Relaxed structures from a DFT study of interstitial H in amorphous In-Zn oxide (In:Zn = 1:3)

They can include metastable forms and reference structures, such as a clean host or a free molecule. Learned potentials proposed many of the starting structures, and made any amorphous part.

A periodic cell (HIn18O81Zn54, charge +1), relaxed in r2SCAN:
154
Lattice="12.3941 0 0 0 12.3941 0 0 0 12.3941" pbc="T T T"
Zn 8.081 9.914 0.024
Zn 9.237 0.734 0.335
Zn 10.473 7.428 0.396
O 10.014 9.287 0.398
Zn 1.358 8.331 0.485
O 8.784 2.818 0.713
Zn 8.87 4.804 0.694
O 0.717 4.713 0.849
O 8.212 11.625 0.955
Zn 1.571 11.944 0.962
O 0.653 1.399 1.151
O 6.918 4.993 1.247
O 4.787 11.419 1.238
O 12.232 11.069 1.286
O 5.702 1.73 1.399
O 7.027 9.01 1.409
Zn 6.505 12.28 1.372
O 12.152 7.697 1.506
O 10.084 5.886 1.647
In 6.515 7.053 1.56
O 3.279 4.54 1.713
Zn 7.102 3.079 2.042
Zn 3.041 6.648 1.956
O 2.523 8.749 2.013
Zn 4.001 0.849 2.072
In 1.5 3.102 2.053
O 10.129 0.887 2.244
In 11.29 9.52 2.225
Zn 10.277 2.783 2.271
In 12.181 5.752 2.449
Zn 3.681 10.262 2.387
Zn 11.928 0.287 2.471
O 2.59 11.901 2.641
O 4.856 6.712 2.799
O 11.973 3.524 2.961
Zn 4.748 4.655 2.973
Zn 8.017 9.214 2.983
Zn 8.89 12.068 3.062
O 2.853 2.041 3.219
O 7.004 0.12 3.324
O 8.827 3.562 3.341
O 7.892 7.195 3.325
O 1.625 6.311 3.391
O 9.672 10.211 3.362
O 5.979 3.315 3.724
In 9.138 5.591 3.659
Zn 1.646 8.322 3.706
O 12.254 9.011 4.124
O 4.648 9.853 4.054
Zn 6.058 11.101 4.239
O 0.01 0.137 4.348
O 11.107 5.739 4.347
Zn 2.095 0.358 4.389
Zn 4.781 7.867 4.369
Zn 6.399 1.577 4.486
Zn 3.466 3.029 4.742
O 7.425 9.763 4.835
Zn 11.975 3.896 4.888
O 4.207 4.788 4.974
Zn 8.936 2.913 5.133
Zn 0.268 10.662 5.061
Zn 11.426 7.497 5.19
O 2.925 8.027 5.205
Zn 7.677 7.398 5.285
O 1.483 3.884 5.391
In 2.348 5.865 5.366
O 9.207 12.353 5.358
Zn 6.155 4.316 5.534
In 9.448 10.143 5.513
O 7.954 5.376 5.594
O 2.072 11.098 5.644
O 5.938 0.095 5.733
Zn 3.537 9.873 5.731
O 9.611 7.993 5.804
O 3.231 1.473 5.909
O 10.685 2.782 5.873
O 7.321 2.559 6.01
O 5.895 7.655 6.025
In 11.124 0.63 6.095
O 0.488 6.868 6.3
O 11.234 10.779 6.474
Zn 7.702 12.229 6.52
Zn 6.442 9.488 6.611
In 1.736 2.558 7.047
O 0.604 0.844 7.096
In 4.52 0.352 7.237
O 4.857 10.448 7.158
O 3.108 6.224 7.361
O 8.211 9.793 7.429
Zn 5.028 6.622 7.471
Zn 1.827 7.841 7.458
Zn 1.696 11.466 7.511
O 5.988 4.866 7.629
Zn 12.051 5.729 7.649
In 8.11 5.164 7.696
Zn 9.227 8.12 7.748
Zn 7.426 2.007 7.863
Zn 10.506 3.186 7.874
H 11.671 8.023 7.852
O 0.191 3.817 7.966
O 10.248 5.279 8.139
O 10.534 1.203 8.285
O 2.364 9.465 8.252
O 5.579 1.777 8.448
Zn 11.173 10.366 8.386
O 7.659 12.384 8.424
O 11.062 8.361 8.528
O 3 3.233 8.593
O 8.566 3.315 8.66
Zn 4.295 9.513 8.74
O 3.065 12.347 8.666
O 0.867 6.796 8.921
O 8.204 6.959 8.905
Zn 12.276 0.633 8.955
In 2.247 5.203 8.99
O 0.4 11.179 9.022
In 5.001 3.702 9.124
O 5.202 7.79 9.061
Zn 8.131 10.549 9.238
Zn 9.694 0.282 9.823
Zn 0.077 3.261 9.799
O 9.993 10.719 9.838
Zn 9.685 6.035 9.924
Zn 6.524 0.616 9.951
Zn 6.933 7.918 10.088
Zn 12.252 7.732 10.217
In 1.839 10.281 10.223
O 0.827 1.566 10.314
O 3.964 5.333 10.301
In 2.894 1.14 10.408
O 1.149 4.628 10.657
O 3.831 9.546 10.73
O 7.267 9.691 10.679
In 8.737 3.058 10.827
O 6.234 3.403 10.828
O 8.212 1.074 10.857
In 4.193 7.421 10.944
O 4.963 0.443 10.981
O 10.961 3.228 11.105
O 8.51 5.111 11.18
O 11.048 6.539 11.171
O 0.444 9.178 11.345
O 10.767 0.198 11.58
Zn 6.512 5.107 11.626
O 2.386 11.777 11.62
Zn 11.054 10.643 11.722
O 3.324 2.651 11.789
Zn 11.892 4.878 11.765
O 6.085 6.979 11.76
Zn 4.37 11.133 11.791
Zn 12.028 1.58 11.926
Zn 5.21 2.201 12.024
In 2.71 4.665 12.057
O 2.724 6.885 12.339

A periodic cell (HIn18O81Zn54, charge +1), relaxed in HSE06:
154
Lattice="12.3941 0 0 0 12.3941 0 0 0 12.3941" pbc="T T T"
Zn 8.07 9.906 0.038
Zn 9.223 0.745 0.336
Zn 10.495 7.433 0.394
O 10.024 9.291 0.407
Zn 1.371 8.316 0.49
O 8.8 2.83 0.71
Zn 8.865 4.81 0.689
O 0.719 4.717 0.849
O 8.195 11.634 0.947
Zn 1.563 11.94 0.969
O 0.652 1.402 1.145
O 6.923 5 1.237
O 4.785 11.406 1.234
O 12.226 11.072 1.302
O 5.687 1.738 1.395
O 7.046 8.977 1.42
Zn 6.488 12.286 1.385
O 12.156 7.7 1.519
O 10.093 5.885 1.638
In 6.507 7.041 1.559
O 3.278 4.524 1.696
In 1.491 3.103 2.036
Zn 7.093 3.093 2.042
Zn 3.046 6.638 1.958
O 2.528 8.747 2.017
Zn 3.995 0.863 2.081
O 10.119 0.888 2.25
In 11.297 9.523 2.224
Zn 10.267 2.782 2.279
In 12.188 5.752 2.444
Zn 3.683 10.266 2.399
Zn 11.918 0.296 2.472
O 2.599 11.915 2.641
O 4.861 6.707 2.795
O 11.979 3.529 2.95
Zn 4.731 4.648 2.983
Zn 8.027 9.179 3.001
Zn 8.881 12.045 3.034
O 2.827 2.058 3.214
O 7.002 0.118 3.329
O 8.829 3.586 3.34
O 7.888 7.166 3.332
O 1.626 6.297 3.393
O 9.676 10.196 3.359
In 9.157 5.598 3.639
O 5.979 3.313 3.728
Zn 1.642 8.308 3.701
O 12.255 9.015 4.116
O 4.651 9.856 4.062
O 11.11 5.747 4.325
Zn 6.066 11.102 4.264
O 12.392 0.14 4.353
Zn 2.078 0.355 4.393
Zn 4.776 7.868 4.37
Zn 6.421 1.573 4.499
Zn 3.416 3.036 4.752
O 7.431 9.763 4.836
Zn 11.978 3.887 4.874
O 4.192 4.784 4.97
Zn 8.929 2.976 5.148
Zn 0.257 10.666 5.066
Zn 11.428 7.499 5.185
O 2.924 8.022 5.201
Zn 7.69 7.367 5.29
O 1.478 3.894 5.416
In 2.344 5.868 5.37
O 9.21 12.327 5.386
Zn 6.153 4.306 5.536
In 9.447 10.142 5.508
O 7.978 5.35 5.606
O 2.063 11.093 5.649
Zn 3.534 9.878 5.728
O 5.943 0.096 5.755
O 9.609 7.999 5.802
O 3.219 1.477 5.919
O 10.683 2.774 5.861
O 7.325 2.557 6.016
O 5.908 7.64 6.019
In 11.115 0.627 6.097
O 0.484 6.863 6.297
O 11.227 10.774 6.473
Zn 7.705 12.206 6.546
Zn 6.438 9.472 6.605
O 0.597 0.852 7.086
In 1.724 2.56 7.057
In 4.521 0.371 7.233
O 4.856 10.444 7.159
O 3.11 6.239 7.353
O 8.206 9.797 7.426
Zn 5.034 6.619 7.475
Zn 1.826 7.84 7.45
Zn 1.708 11.477 7.519
O 5.995 4.862 7.637
In 8.111 5.159 7.703
Zn 12.057 5.715 7.654
Zn 9.229 8.126 7.747
Zn 7.424 2.02 7.872
Zn 10.518 3.183 7.864
H 11.668 8.018 7.858
O 0.165 3.796 7.97
O 10.24 5.293 8.129
O 10.544 1.198 8.284
O 2.357 9.463 8.262
O 7.661 0.004 8.445
O 5.572 1.786 8.445
Zn 11.189 10.366 8.388
O 2.998 3.294 8.545
O 11.063 8.364 8.526
O 8.578 3.322 8.662
Zn 4.286 9.505 8.737
O 3.074 12.38 8.655
Zn 12.285 0.629 8.945
O 0.868 6.788 8.91
O 8.199 6.955 8.892
In 2.268 5.234 8.992
O 0.414 11.177 9.029
In 4.987 3.704 9.116
O 5.195 7.787 9.069
Zn 8.136 10.549 9.238
Zn 9.676 0.294 9.812
Zn 0.134 3.264 9.812
O 9.998 10.736 9.83
Zn 9.683 6.034 9.914
Zn 6.518 0.651 9.96
Zn 6.928 7.913 10.087
Zn 12.251 7.72 10.209
In 1.835 10.26 10.226
O 0.843 1.556 10.306
O 3.96 5.346 10.301
In 2.894 1.101 10.431
O 1.169 4.655 10.654
O 3.822 9.531 10.733
O 7.285 9.678 10.678
In 8.788 3.066 10.824
O 6.194 3.411 10.814
O 8.212 1.114 10.856
O 4.955 0.436 10.984
In 4.202 7.421 10.952
O 10.983 3.237 11.092
O 8.513 5.098 11.17
O 11.043 6.539 11.165
O 0.476 9.146 11.339
O 10.75 0.212 11.58
Zn 6.52 5.1 11.619
O 2.378 11.754 11.62
Zn 11.007 10.662 11.721
O 3.307 2.653 11.758
Zn 11.905 4.886 11.757
O 6.081 6.973 11.763
Zn 4.368 11.121 11.792
Zn 12.035 1.571 11.91
Zn 5.189 2.208 12.018
In 2.719 4.666 12.051
O 2.746 6.875 12.344

A periodic cell (HIn18O81Zn54, charge +1), relaxed in r2SCAN:
154
Lattice="12.3941 0 0 0 12.3941 0 0 0 12.3941" pbc="T T T"
Zn 8.088 9.922 0.042
Zn 9.259 0.712 0.344
Zn 10.464 7.432 0.402
O 10.02 9.296 0.401
Zn 1.339 8.314 0.456
O 8.777 2.787 0.723
Zn 8.906 4.763 0.701
O 0.725 4.705 0.849
O 8.216 11.627 0.98
Zn 1.6 11.908 1.011
O 0.723 1.402 1.139
O 6.95 4.986 1.251
O 12.258 11.066 1.327
O 4.806 11.379 1.253
O 5.664 1.729 1.401
O 7.055 8.993 1.428
Zn 6.504 12.271 1.385
O 12.146 7.705 1.507
In 6.536 7.037 1.569
O 3.305 4.44 1.653
O 10.069 5.899 1.655
Zn 3.043 6.656 1.934
O 2.517 8.764 1.969
Zn 4.016 0.841 2.134
In 1.477 3.12 2.109
Zn 7.084 3.091 2.06
In 11.277 9.524 2.237
O 10.145 0.867 2.254
Zn 10.245 2.76 2.303
In 12.165 5.754 2.432
Zn 3.699 10.238 2.405
Zn 11.95 0.299 2.473
O 2.632 11.901 2.683
O 4.85 6.679 2.772
O 11.942 3.52 2.964
Zn 4.714 4.65 2.989
Zn 8.004 9.206 3.031
Zn 8.893 12.069 3.101
O 6.992 0.129 3.33
O 2.847 2.056 3.253
O 1.63 6.29 3.339
O 8.796 3.558 3.355
O 7.858 7.183 3.37
O 9.668 10.2 3.392
In 9.121 5.589 3.648
O 5.947 3.322 3.745
Zn 1.643 8.319 3.653
O 12.266 8.998 4.128
O 4.667 9.82 4.053
Zn 6.048 11.097 4.248
O 11.092 5.741 4.332
O 0.027 0.154 4.353
Zn 2.101 0.361 4.426
Zn 4.83 7.831 4.365
Zn 6.361 1.578 4.479
Zn 3.454 3.043 4.785
Zn 11.932 3.92 4.893
O 7.421 9.794 4.865
O 4.175 4.811 5.006
Zn 0.254 10.668 5.041
O 2.962 7.987 5.1
Zn 8.88 2.997 5.19
Zn 11.411 7.489 5.192
Zn 7.736 7.362 5.35
O 9.203 12.355 5.34
O 1.449 3.944 5.37
In 2.312 5.93 5.359
Zn 6.117 4.297 5.588
O 7.962 5.302 5.628
In 9.431 10.141 5.56
O 5.892 0.092 5.722
Zn 3.509 9.805 5.712
O 2.066 11.065 5.656
O 9.614 7.975 5.797
O 3.195 1.464 5.924
O 10.652 2.787 5.87
O 7.277 2.507 6.037
O 5.944 7.629 6.031
In 11.113 0.639 6.093
O 0.487 6.829 6.288
O 11.237 10.813 6.464
Zn 7.687 12.336 6.476
Zn 6.47 9.48 6.644
In 1.679 2.607 7.012
O 0.602 0.86 7.099
O 4.824 10.392 7.137
In 4.497 0.319 7.232
O 3.242 6.383 7.372
Zn 5.247 6.592 7.545
H 2.974 7.315 7.469
O 8.256 9.702 7.458
Zn 1.665 11.492 7.493
Zn 0.831 8.212 7.649
O 5.999 4.795 7.711
In 8.106 5.154 7.747
Zn 12.001 5.737 7.675
Zn 9.45 8.097 7.801
Zn 7.326 2.042 7.923
Zn 10.494 3.16 7.884
O 0.114 3.791 7.965
O 10.218 5.276 8.16
O 2.256 9.326 8.247
O 10.543 1.173 8.293
O 3.036 3.509 8.293
O 11.285 8.391 8.404
Zn 11.175 10.34 8.384
O 7.619 12.356 8.385
O 5.499 1.734 8.513
O 8.575 3.277 8.661
Zn 4.221 9.464 8.695
O 3.077 12.248 8.681
O 8.244 6.988 8.91
Zn 12.286 0.645 8.968
In 2.256 5.29 9.005
O 0.82 6.724 8.982
O 0.408 11.191 9.017
O 5.248 7.819 9.069
Zn 8.152 10.532 9.216
In 4.902 3.632 9.28
Zn 9.715 0.268 9.836
Zn 0.11 3.232 9.795
O 10.003 10.714 9.849
Zn 6.538 0.507 9.946
Zn 9.69 6.029 9.944
Zn 6.984 7.962 10.082
Zn 12.095 7.801 10.157
In 1.822 10.261 10.218
O 0.9 1.546 10.321
O 3.972 5.411 10.287
In 2.945 1.008 10.435
O 1.195 4.57 10.662
O 3.812 9.527 10.698
O 7.263 9.737 10.696
In 8.727 3.028 10.828
O 6.359 3.398 10.836
O 8.22 1.031 10.855
O 5.009 0.352 11.028
In 4.236 7.439 10.966
O 10.99 3.203 11.107
O 3.622 2.81 11.24
O 8.557 5.091 11.197
O 11.052 6.53 11.193
O 0.412 9.181 11.335
O 10.8 0.187 11.593
Zn 6.572 5.119 11.623
Zn 11.926 4.872 11.74
Zn 11.07 10.625 11.704
O 2.407 11.722 11.662
O 6.128 6.985 11.762
Zn 4.407 11.042 11.819
Zn 12.058 1.577 11.931
Zn 5.32 2.152 11.987
In 2.75 4.653 12.034
O 2.741 6.876 12.345

A periodic cell (HIn18O81Zn54, charge +1), relaxed in HSE06:
154
Lattice="12.3941 0 0 0 12.3941 0 0 0 12.3941" pbc="T T T"
Zn 8.081 9.917 0.052
Zn 9.245 0.719 0.35
Zn 10.49 7.439 0.397
O 10.033 9.3 0.409
Zn 1.348 8.309 0.46
O 8.78 2.795 0.723
Zn 8.901 4.768 0.695
O 0.722 4.711 0.857
O 8.199 11.632 0.976
Zn 1.595 11.914 1.003
O 0.716 1.407 1.132
O 6.954 4.997 1.244
O 4.805 11.36 1.238
O 12.263 11.069 1.349
O 5.652 1.734 1.395
O 7.082 8.958 1.436
Zn 6.486 12.269 1.398
O 12.15 7.709 1.521
O 3.3 4.428 1.64
O 10.082 5.895 1.642
In 6.527 7.029 1.569
Zn 3.048 6.657 1.935
O 2.522 8.762 1.974
Zn 4.009 0.863 2.136
In 1.466 3.12 2.088
Zn 7.077 3.104 2.057
In 11.285 9.529 2.236
O 10.135 0.867 2.262
Zn 10.237 2.756 2.321
In 12.175 5.756 2.43
Zn 3.702 10.245 2.409
Zn 11.942 0.304 2.472
O 2.643 11.92 2.672
O 4.855 6.677 2.769
O 11.95 3.523 2.96
Zn 4.697 4.646 2.996
Zn 8.018 9.175 3.046
Zn 8.887 12.051 3.091
O 2.82 2.074 3.248
O 6.987 0.124 3.335
O 1.633 6.281 3.343
O 8.802 3.587 3.355
O 7.859 7.157 3.377
O 9.677 10.184 3.392
In 9.146 5.601 3.619
O 5.95 3.323 3.746
Zn 1.644 8.309 3.652
O 12.271 9.004 4.122
O 4.664 9.822 4.061
O 11.098 5.748 4.312
Zn 6.05 11.095 4.273
O 0.016 0.161 4.357
Zn 2.086 0.361 4.421
Zn 4.825 7.833 4.368
Zn 6.385 1.577 4.485
Zn 3.398 3.054 4.793
Zn 11.938 3.91 4.883
O 7.426 9.795 4.865
O 4.162 4.808 5
Zn 0.243 10.676 5.043
O 2.963 7.979 5.106
Zn 8.874 3.079 5.21
Zn 11.418 7.492 5.185
O 1.448 3.95 5.403
In 2.308 5.932 5.361
Zn 7.749 7.328 5.354
O 9.208 12.33 5.356
Zn 6.115 4.286 5.588
O 7.988 5.273 5.644
In 9.431 10.136 5.558
O 5.893 0.097 5.737
Zn 3.507 9.808 5.716
O 2.058 11.062 5.656
O 9.618 7.978 5.793
O 3.185 1.472 5.934
O 10.649 2.784 5.866
O 7.286 2.502 6.038
O 5.959 7.611 6.028
In 11.103 0.639 6.092
O 0.486 6.821 6.284
O 11.229 10.812 6.46
Zn 7.69 12.325 6.486
Zn 6.472 9.462 6.64
In 1.675 2.607 7.032
O 0.593 0.872 7.086
O 4.829 10.385 7.139
In 4.5 0.347 7.227
O 3.236 6.375 7.373
Zn 5.242 6.588 7.546
H 2.973 7.302 7.472
O 8.262 9.702 7.452
Zn 1.675 11.514 7.49
O 6.003 4.793 7.715
Zn 12.007 5.725 7.68
Zn 0.835 8.197 7.651
In 8.105 5.151 7.758
Zn 9.457 8.093 7.797
Zn 7.332 2.054 7.925
Zn 10.5 3.158 7.88
O 0.111 3.779 7.979
O 10.213 5.28 8.151
O 10.55 1.174 8.291
O 3.029 3.513 8.303
O 2.255 9.315 8.261
O 11.292 8.393 8.406
Zn 11.192 10.339 8.383
O 7.623 12.367 8.394
O 5.502 1.749 8.505
O 8.579 3.287 8.67
Zn 4.215 9.454 8.694
O 3.085 12.29 8.66
O 8.244 6.98 8.901
Zn 12.293 0.638 8.955
In 2.265 5.291 9.015
O 0.825 6.706 8.975
O 0.427 11.189 9.012
O 5.24 7.809 9.076
Zn 8.165 10.53 9.21
In 4.896 3.633 9.275
Zn 9.704 0.283 9.832
Zn 0.139 3.239 9.814
O 10.013 10.734 9.836
Zn 6.535 0.53 9.946
Zn 9.691 6.019 9.938
Zn 6.977 7.954 10.082
Zn 12.105 7.789 10.151
In 1.818 10.244 10.216
O 0.9 1.541 10.311
O 3.969 5.411 10.287
In 2.939 1.003 10.433
O 1.207 4.587 10.673
O 3.801 9.513 10.7
O 7.29 9.722 10.69
In 8.738 3.036 10.831
O 6.335 3.405 10.827
O 8.217 1.059 10.852
O 4.997 0.356 11.015
In 4.236 7.437 10.968
O 10.992 3.213 11.101
O 3.596 2.802 11.242
O 8.554 5.082 11.19
O 11.049 6.531 11.185
O 0.435 9.16 11.328
O 10.784 0.195 11.6
Zn 6.573 5.119 11.621
O 2.398 11.718 11.642
Zn 11.93 4.877 11.742
Zn 11.031 10.636 11.698
O 6.113 6.983 11.766
Zn 4.396 11.046 11.807
Zn 12.055 1.571 11.916
Zn 5.3 2.153 11.978
In 2.758 4.657 12.032
O 2.758 6.867 12.345

A periodic cell (HIn18O81Zn54, charge +1), relaxed in r2SCAN:
154
Lattice="12.3941 0 0 0 12.3941 0 0 0 12.3941" pbc="T T T"
Zn 8.108 9.919 0.023
Zn 9.253 0.745 0.32
Zn 10.503 7.415 0.38
O 10.037 9.279 0.374
Zn 1.352 8.341 0.478
O 8.762 2.828 0.708
Zn 8.866 4.816 0.706
O 0.748 4.746 0.826
O 8.227 11.636 0.953
Zn 1.578 11.958 0.954
O 0.652 1.419 1.139
O 6.908 5.009 1.237
O 4.791 11.416 1.22
O 12.252 11.082 1.311
O 5.697 1.725 1.384
O 7.057 9.017 1.405
Zn 6.509 12.276 1.365
In 6.52 7.069 1.546
O 12.16 7.705 1.505
O 3.296 4.554 1.745
O 10.096 5.888 1.654
In 1.506 3.118 2.046
Zn 7.1 3.085 2.022
Zn 3.049 6.688 1.984
O 2.521 8.755 2.01
Zn 4.006 0.856 2.069
O 10.137 0.906 2.237
In 11.299 9.526 2.22
Zn 10.288 2.799 2.274
Zn 3.689 10.265 2.383
Zn 11.933 0.295 2.473
In 12.193 5.769 2.453
O 2.602 11.908 2.63
O 4.871 6.725 2.791
O 11.985 3.555 2.955
Zn 4.772 4.679 2.994
Zn 8.025 9.209 2.998
Zn 8.896 12.059 3.021
O 2.854 2.047 3.205
O 7.016 0.124 3.316
O 8.848 3.599 3.328
O 7.887 7.197 3.332
O 1.63 6.314 3.399
O 9.681 10.221 3.358
O 6 3.319 3.704
In 9.165 5.623 3.682
Zn 1.651 8.327 3.719
O 4.662 9.861 4.044
O 12.259 9.009 4.126
Zn 6.069 11.108 4.239
O 0.021 0.146 4.351
Zn 2.102 0.355 4.382
O 11.135 5.766 4.367
Zn 4.808 7.871 4.365
Zn 6.403 1.579 4.476
Zn 3.436 3.045 4.734
O 7.438 9.78 4.839
Zn 11.992 3.945 4.901
O 4.215 4.789 4.978
Zn 8.932 2.902 5.092
Zn 0.267 10.659 5.06
O 2.965 8.012 5.173
Zn 7.696 7.408 5.304
Zn 11.462 7.516 5.27
O 1.505 3.863 5.369
In 2.334 5.878 5.392
O 9.228 12.367 5.387
Zn 6.159 4.321 5.523
In 9.47 10.142 5.52
O 7.954 5.382 5.61
O 2.081 11.087 5.632
O 5.951 0.103 5.736
Zn 3.538 9.846 5.723
O 9.613 7.993 5.797
O 3.217 1.469 5.898
O 10.688 2.785 5.854
O 7.324 2.571 5.988
O 5.904 7.653 6.03
In 11.145 0.624 6.097
O 0.542 6.873 6.344
O 11.252 10.775 6.491
Zn 7.706 12.194 6.527
Zn 6.452 9.48 6.617
In 1.72 2.546 7.044
O 0.596 0.828 7.114
O 4.86 10.449 7.143
In 4.503 0.344 7.216
O 3.09 6.181 7.383
O 8.217 9.788 7.424
Zn 4.987 6.627 7.456
Zn 1.693 11.418 7.498
O 5.947 4.869 7.626
Zn 1.782 7.798 7.592
Zn 10.309 3.262 7.747
In 8.048 5.222 7.719
Zn 7.395 1.996 7.824
Zn 11.887 6.15 7.832
Zn 9.314 8.145 7.788
O 0.365 3.975 7.994
O 10.224 5.234 8.167
O 2.366 9.451 8.261
O 7.73 0.011 8.428
O 10.612 1.387 8.399
O 5.575 1.749 8.444
Zn 11.275 10.09 8.374
O 11.081 8.144 8.543
O 3.027 3.089 8.644
O 8.46 3.345 8.657
Zn 4.295 9.534 8.731
O 3.06 12.301 8.653
In 2.156 5.052 8.913
O 8.186 6.981 8.914
Zn 12.302 0.563 8.98
O 5.191 7.801 9.044
O 0.395 11.133 9.009
In 5 3.691 9.117
O 0.972 6.739 9.139
Zn 8.208 10.53 9.231
Zn 12.019 3.175 9.535
Zn 9.706 0.295 9.801
O 10.071 10.743 9.769
Zn 6.539 0.585 9.936
Zn 9.66 6.086 9.952
Zn 6.912 7.947 10.088
Zn 12.149 7.804 10.189
In 1.846 10.279 10.229
In 2.906 1.161 10.341
O 0.812 1.694 10.266
O 3.887 5.313 10.27
H 1.379 3.313 10.736
O 1.195 4.281 10.704
O 3.83 9.557 10.728
O 7.302 9.711 10.672
In 8.644 3.069 10.825
O 6.215 3.418 10.839
O 8.215 1.066 10.861
In 4.149 7.412 10.885
O 4.958 0.454 10.953
O 10.896 3.213 11.086
O 8.49 5.127 11.191
O 11.086 6.461 11.189
O 0.428 9.206 11.355
O 10.783 0.184 11.569
Zn 6.5 5.134 11.627
O 2.368 11.821 11.591
O 6.039 6.994 11.744
Zn 11.068 10.62 11.661
O 3.294 2.665 11.784
Zn 11.869 4.784 11.79
Zn 4.357 11.154 11.779
Zn 12.054 1.548 11.898
Zn 5.183 2.19 12.015
In 2.812 4.724 12.106
O 2.729 6.895 12.343

A periodic cell (HIn18O81Zn54, charge +1), relaxed in HSE06:
154
Lattice="12.3941 0 0 0 12.3941 0 0 0 12.3941" pbc="T T T"
Zn 8.117 9.917 0.034
Zn 9.228 0.771 0.357
Zn 10.529 7.426 0.372
O 10.058 9.289 0.385
Zn 1.364 8.323 0.47
O 8.748 2.83 0.73
Zn 8.873 4.81 0.696
O 0.758 4.75 0.836
Zn 1.598 11.952 0.95
O 8.218 11.639 0.964
O 0.676 1.418 1.131
O 6.921 5.024 1.222
O 4.807 11.365 1.192
O 12.278 11.058 1.313
O 5.682 1.717 1.375
O 7.094 8.975 1.406
Zn 6.49 12.261 1.38
In 6.506 7.059 1.539
O 12.17 7.704 1.514
O 10.107 5.894 1.635
O 3.301 4.533 1.721
In 1.497 3.121 2.037
Zn 7.086 3.101 2.013
Zn 3.054 6.664 1.972
O 2.532 8.743 2.002
Zn 4.009 0.883 2.068
In 11.31 9.521 2.222
O 10.129 0.908 2.282
Zn 10.271 2.799 2.302
Zn 11.926 0.292 2.413
In 12.206 5.769 2.444
Zn 3.709 10.253 2.376
O 2.647 11.924 2.614
O 4.874 6.715 2.785
O 11.991 3.555 2.952
Zn 4.752 4.665 3.003
Zn 8.031 9.177 3.018
Zn 8.88 12.027 3.003
O 2.831 2.065 3.207
O 7.004 0.112 3.324
O 8.856 3.65 3.33
O 1.638 6.288 3.401
O 7.87 7.175 3.35
O 9.691 10.196 3.361
In 9.191 5.657 3.633
O 6.005 3.317 3.699
Zn 1.66 8.3 3.701
O 4.662 9.854 4.05
O 12.269 8.992 4.113
O 0.041 0.116 4.291
O 11.136 5.774 4.342
Zn 6.065 11.106 4.272
Zn 2.112 0.35 4.366
Zn 4.806 7.864 4.366
Zn 6.428 1.573 4.478
Zn 3.37 3.047 4.76
O 7.441 9.785 4.843
Zn 11.983 3.947 4.889
O 4.194 4.774 4.977
Zn 8.888 3.072 5.133
Zn 0.281 10.632 5.051
O 2.965 8 5.172
Zn 7.707 7.356 5.319
Zn 11.462 7.514 5.271
O 1.482 3.87 5.408
In 2.327 5.878 5.402
O 9.232 12.337 5.399
Zn 6.137 4.302 5.535
In 9.465 10.131 5.519
O 7.986 5.328 5.631
O 2.078 11.086 5.631
Zn 3.537 9.841 5.721
O 5.949 0.106 5.759
O 10.663 2.77 5.846
O 9.605 7.99 5.794
In 11.16 0.616 5.928
O 3.174 1.467 5.915
O 7.307 2.566 5.992
O 5.918 7.63 6.031
O 0.533 6.852 6.341
O 11.254 10.784 6.454
Zn 7.708 12.182 6.544
Zn 6.455 9.46 6.617
O 0.504 0.86 7.077
In 1.679 2.547 7.069
O 4.861 10.441 7.144
In 4.494 0.368 7.211
O 3.074 6.176 7.386
O 8.224 9.802 7.421
Zn 4.972 6.618 7.463
Zn 1.699 11.418 7.493
O 5.934 4.863 7.634
Zn 1.765 7.781 7.601
Zn 10.287 3.289 7.718
In 8.022 5.232 7.74
Zn 7.378 2.019 7.833
Zn 11.924 6.061 7.827
Zn 9.324 8.141 7.788
O 0.344 3.98 8.037
O 10.204 5.253 8.153
O 2.354 9.445 8.26
O 7.762 0.053 8.436
O 5.56 1.753 8.443
Zn 11.275 10.131 8.356
O 11.082 8.199 8.534
O 3.022 3.12 8.603
O 3.04 12.349 8.623
O 10.683 1.598 8.683
O 8.445 3.371 8.657
Zn 4.281 9.513 8.72
In 2.144 5.045 8.922
O 8.179 6.986 8.909
Zn 12.317 0.558 8.963
O 5.185 7.791 9.05
O 0.417 11.14 8.998
In 4.979 3.689 9.118
O 0.959 6.725 9.134
Zn 8.248 10.557 9.227
Zn 11.95 3.092 9.549
O 10.101 10.813 9.765
Zn 9.723 0.342 9.883
Zn 6.545 0.604 9.931
Zn 9.662 6.085 9.941
Zn 6.904 7.962 10.09
Zn 12.134 7.815 10.157
In 1.842 10.259 10.222
O 0.841 1.688 10.275
O 3.876 5.311 10.264
In 2.906 1.134 10.359
H 1.35 3.298 10.695
O 1.212 4.272 10.713
O 3.814 9.528 10.718
O 7.348 9.714 10.661
In 8.687 3.077 10.818
O 6.196 3.428 10.819
O 4.957 0.433 10.934
O 8.197 1.104 10.889
In 4.15 7.395 10.884
O 10.903 3.244 11.174
O 8.499 5.115 11.179
O 11.083 6.479 11.175
O 0.446 9.192 11.343
O 10.777 0.199 11.647
Zn 6.516 5.131 11.617
O 2.372 11.795 11.575
O 6.03 6.991 11.739
Zn 11.074 10.641 11.686
O 3.316 2.654 11.754
Zn 11.906 4.818 11.77
Zn 4.364 11.13 11.759
Zn 12.059 1.572 11.896
Zn 5.198 2.176 11.992
In 2.82 4.698 12.092
O 2.741 6.871 12.336
